Relaxed structures: F-43m AlAs(110) on F-43m BP(110)

2 cells of AlAs(110) on 3 of BP(110), with [001] along [1-1-2]; the film is strained by −2.2% and −2.2% in the plane and +1.5% along its normal. The learned potential PET-MAD placed the film on the substrate, for up to three pairs of terminations. DFT then relaxed up to 6 Å on each side of the interface, with the rest of the substrate held and the rest of the film rigid, and the same atoms of each slab alone.

The strained slab of F-43m AlAs(110) alone (18 Al and 18 As atoms), relaxed in r2SCAN+rVV10:
36
Lattice="3.201 4.527 0 -6.4021 4.527 0 0 0 30.24" pbc="T T F"
As -0.469 2.543 6.742
As -3.67 4.807 6.741
Al -1.388 4.639 7.442
Al -4.589 6.902 7.442
Al -1.129 1.609 8.921
Al -4.329 3.873 8.921
As -0.354 6.1 9.05
As -3.555 8.363 9.05
As -0.374 2.675 11.026
As -3.575 4.939 11.026
Al -1.148 4.976 11.079
Al -4.349 7.239 11.079
Al -1.14 1.593 13.086
Al -4.341 3.857 13.086
As -0.357 6.095 13.086
As -3.558 8.358 13.086
As -0.357 2.7 15.118
As -3.558 4.963 15.118
Al -1.14 4.989 15.119
Al -4.341 7.252 15.119
Al -1.14 1.593 17.152
Al -4.341 3.857 17.152
As -0.357 6.095 17.151
As -3.558 8.358 17.151
As -0.374 2.674 19.204
As -3.575 4.938 19.204
Al -1.15 4.972 19.156
Al -4.351 7.236 19.156
As -0.355 6.095 21.178
As -3.556 8.358 21.178
Al -1.129 1.604 21.313
Al -4.33 3.867 21.313
Al -1.4 4.626 22.778
Al -4.601 6.889 22.778
As -0.473 2.539 23.483
As -3.674 4.803 23.483
